Relaxed crystal structures

SrNdCrO4 (I4mm), relaxed in r2SCAN+U:
{"group": "I4mm", "cell": {"a": 3.844, "c": 12.316}, "sites": [["Sr", "2a", 0, 0, 0], ["Nd", "2a", 0, 0, 0.282], ["Cr", "2a", 0, 0, 0.6406], ["O", "2a", 0, 0, 0.472], ["O", "2a", 0, 0, 0.8055], ["O", "4b", 0, 0.5, 0.1498]]}

Li4Cr3MoO8 (R-3m), relaxed in r2SCAN+U:
{"group": "R-3m", "cell": {"a": 5.901, "c": 14.525}, "sites": [["Mo", "3a", 0, 0, 0], ["Cr", "9d", 0.5, 0, 0.5], ["Li", "3b", 0, 0, 0.5], ["Li", "9e", 0.5, 0, 0], ["O", "6c", 0, 0, 0.2404], ["O", "18h", 0.1614, 0.8386, 0.0905]]}

ZnCrMoO4 (Imma), relaxed in r2SCAN+U:
{"group": "Imma", "cell": {"a": 6.062, "b": 5.948, "c": 8.659}, "sites": [["Mo", "4a", 0, 0, 0], ["Cr", "4c", 0.25, 0.25, 0.25], ["Zn", "4e", 0, 0.25, 0.6218], ["O", "8h", 0, 0.0248, 0.2451], ["O", "8i", 0.2469, 0.25, 0.0196]]}

MgCrMoO4 (Imm2), relaxed in HSE06:
{"group": "Imm2", "cell": {"a": 6.078, "b": 5.757, "c": 8.699}, "sites": [["Mo", "4d", 0, 0.2225, 0], ["Cr", "4c", 0.2549, 0, 0.2553], ["Mg", "2a", 0, 0, 0.615], ["Mg", "2b", 0, 0.5, 0.3741], ["O", "4d", 0, 0.2237, 0.2425], ["O", "4d", 0, 0.2683, 0.7594], ["O", "4c", 0.2636, 0, 0.0251], ["O", "4c", 0.2662, 0, 0.4836]]}

MgCrMoO4 (C2), relaxed in HSE06:
{"group": "C2", "cell": {"a": 8.189, "b": 8.741, "c": 5.745, "beta": 132.32}, "sites": [["Mg", "2a", 0, 0, 0], ["Mg", "2b", 0, 0.2408, 0.5], ["Cr", "4c", 0.2444, 0.3803, 0.2441], ["Mo", "4c", 0.001, 0.6271, 0.7236], ["O", "4c", 0.0093, 0.3875, 0.7752], ["O", "4c", 0.0087, 0.8682, 0.2841], ["O", "4c", 0.2342, 0.6079, 0.2254], ["O", "4c", 0.2348, 0.1518, 0.2475]]}

MgCrMoO4 (P4122), relaxed in r2SCAN+U:
{"group": "P4_122", "cell": {"a": 6.075, "c": 8.51}, "sites": [["Mo", "4a", 0, 0.249, 0], ["Cr", "4b", 0.5, 0.2557, 0], ["Mg", "4c", 0.2564, 0.2564, 0.375], ["O", "8d", 0.2665, 0.02, 1.0003], ["O", "8d", 0.2615, 0.4822, 0.9854]]}

MgCrMoO4 (P-4m2), relaxed in r2SCAN+U:
{"group": "P-4m2", "cell": {"a": 6.056, "c": 8.559}, "sites": [["Mo", "4j", 0.2582, 0, 0.126], ["Cr", "4k", 0.2531, 0.5, 0.6193], ["Mg", "1b", 0.5, 0.5, 0], ["Mg", "1d", 0, 0, 0.5], ["Mg", "2g", 0, 0.5, 0.2628], ["O", "4j", 0.2397, 0, 0.8748], ["O", "4k", 0.2505, 0.5, 0.8538], ["O", "4j", 0.2798, 0, 0.375], ["O", "4k", 0.2773, 0.5, 0.3883]]}
